Relaxed surfaces of Pb2BO3I (P321)

Miller indices refer to the conventional cell with roughly a = 4.9 Å, c = 7.0 Å. A slab's termination, or an adsorbate's site, needn't be the most stable one. Unless it was free, the lattice is the bulk crystal's, which may come from another functional.

A (0001) slab (4 B, 4 I, 12 O and 8 Pb atoms), relaxed in r2SCAN+rVV10:
28
Lattice="4.9818 0 0 0 8.6287 0 0 0 28.6188" pbc="T T F"
I 0.028 8.607 7.422
Pb 2.481 1.434 9.237
Pb 4.966 5.783 9.311
O 1.881 5.616 10.547
O 1.702 3.229 10.607
O 3.839 4.298 10.729
B 2.468 4.364 10.656
B 0.019 0.001 10.756
O 1.395 0.107 10.755
O 4.206 1.118 10.811
O 4.414 7.375 10.802
Pb 4.971 2.854 12.123
Pb 2.509 7.235 12.127
I 2.485 4.351 14.237
I 4.976 8.593 14.382
Pb 2.48 1.46 16.496
Pb 0.018 5.708 16.492
O 1.715 3.196 17.808
O 1.923 5.568 17.817
O 1.348 0.017 17.89
O 3.886 4.208 17.864
B 2.51 4.313 17.863
O 4.193 1.085 18.012
B 4.959 8.579 17.963
O 4.372 7.327 18.072
Pb 2.475 7.16 19.307
Pb 4.972 2.88 19.381
I 2.519 4.337 21.197

A (01-12) slab (4 B, 4 I, 12 O and 8 Pb atoms), relaxed in r2SCAN+rVV10 with the first 14 atoms held:
28
Lattice="4.9818 0 0 0 11.1739 0 0 0 24.1548" pbc="T T F"
O 4.295 5.745 9.951
Pb 2.491 8.675 10.526
I 2.491 1.076 10.707
B 0 6.663 10.707
O 1.373 6.663 10.707
Pb 2.491 4.652 10.888
O 4.295 7.582 11.462
O 1.804 9.076 12.692
Pb 0 0.832 13.267
I 0 4.408 13.448
B 2.491 9.995 13.448
O 3.864 9.995 13.448
Pb 0 7.983 13.629
O 1.804 10.913 14.204
O 1.894 2.285 7.39
Pb 0.009 5.289 7.849
B 2.551 3.258 8.044
I 0.034 8.884 7.997
O 3.942 3.273 8.143
Pb 0.125 1.266 8.202
O 1.895 4.332 8.671
O 4.385 1.153 15.483
O 1.451 2.211 16.012
Pb 2.616 4.218 15.953
B 0.06 2.226 16.11
I 2.525 7.774 16.158
Pb 2.5 0.195 16.306
O 4.384 3.199 16.764

A (0001) slab (6 B, 6 I, 18 O and 12 Pb atoms), relaxed in r2SCAN+rVV10 with the first 16 atoms held:
42
Lattice="4.9818 0 0 0 8.6287 0 0 0 35.7183" pbc="T T F"
I 0 0 14.309
I 2.491 4.314 14.309
Pb 2.491 1.438 16.441
Pb 0 5.752 16.441
B 0 0 17.859
O 1.373 0 17.859
O 4.295 1.189 17.859
O 1.804 3.125 17.859
B 2.491 4.314 17.859
O 3.864 4.314 17.859
O 1.804 5.504 17.859
O 4.295 7.439 17.859
Pb 0 2.876 19.277
Pb 2.491 7.191 19.277
I 0 0 21.409
I 2.491 4.314 21.409
I 0.04 8.608 7.41
Pb 2.492 1.432 9.238
Pb 4.959 5.794 9.298
O 1.871 5.614 10.537
O 1.711 3.226 10.608
B 2.467 4.367 10.648
O 3.838 4.315 10.728
B 0.03 0.009 10.751
O 1.408 0.098 10.754
O 4.23 1.135 10.798
O 4.409 7.39 10.788
Pb 4.975 2.869 12.121
Pb 2.511 7.223 12.121
Pb 2.484 1.445 23.597
Pb 0.02 5.72 23.597
O 1.739 3.179 24.92
O 1.918 5.554 24.93
O 1.347 0 24.99
O 3.899 4.216 24.964
B 2.521 4.306 24.967
O 4.202 1.089 25.11
B 4.958 8.576 25.071
O 4.362 7.329 25.182
Pb 2.468 7.149 26.42
Pb 0.001 2.882 26.48
I 2.531 4.335 28.308
